Relaxed crystal structures

ScAl6N7 (P63), relaxed in r2SCAN:
{"group": "P6_3", "cell": {"a": 8.386, "c": 5.006}, "sites": [["Sc", "2b", "1/3", "2/3", 0.99], ["Al", "6c", 0.6213, 0.5281, 0.0028], ["Al", "6c", 0.0387, 0.8074, 0.0007], ["N", "2b", "1/3", "2/3", 0.4193], ["N", "6c", 0.616, 0.5416, 0.3788], ["N", "6c", 0.0395, 0.8058, 0.3819]]}

MgAl4HfN6 (Cm), relaxed in r2SCAN:
{"group": "Cm", "cell": {"a": 5.609, "b": 9.739, "c": 5.019, "beta": 89.93}, "sites": [["Hf", "2a", 0.325, 0, 0.995], ["Mg", "2a", 0.6775, 0, 0.4892], ["Al", "4b", 0.8302, 0.1686, 0.0092], ["Al", "4b", 0.1568, 0.1732, 0.4973], ["N", "4b", 0.8433, 0.1814, 0.3788], ["N", "4b", 0.1513, 0.1783, 0.8799], ["N", "2a", 0.3009, 0, 0.4051], ["N", "2a", 0.6832, 0, 0.9163]]}

ZnAl4ZrN6 (Cm), relaxed in r2SCAN:
{"group": "Cm", "cell": {"a": 5.591, "b": 9.694, "c": 5.041, "beta": 90.03}, "sites": [["Zr", "2a", 0.325, 0, 0.995], ["Zn", "2a", 0.6713, 0, 0.4963], ["Al", "4b", 0.8258, 0.1676, 0.0097], ["Al", "4b", 0.1484, 0.1734, 0.5003], ["N", "4b", 0.8334, 0.1793, 0.3788], ["N", "4b", 0.1454, 0.1802, 0.8804], ["N", "2a", 0.2955, 0, 0.4096], ["N", "2a", 0.6848, 0, 0.9088]]}

MgAl2TiN4 (Pmn21), relaxed in r2SCAN:
{"group": "Pmn2_1", "cell": {"a": 6.424, "b": 5.604, "c": 5.04}, "sites": [["Al", "4b", 0.2516, 0.3372, 0], ["Mg", "2a", 0, 0.8342, 0.9906], ["Ti", "2a", 0.5, 0.8262, 0.9977], ["N", "4b", 0.2364, 0.3461, 0.3753], ["N", "2a", 0, 0.8342, 0.4121], ["N", "2a", 0.5, 0.8063, 0.379]]}
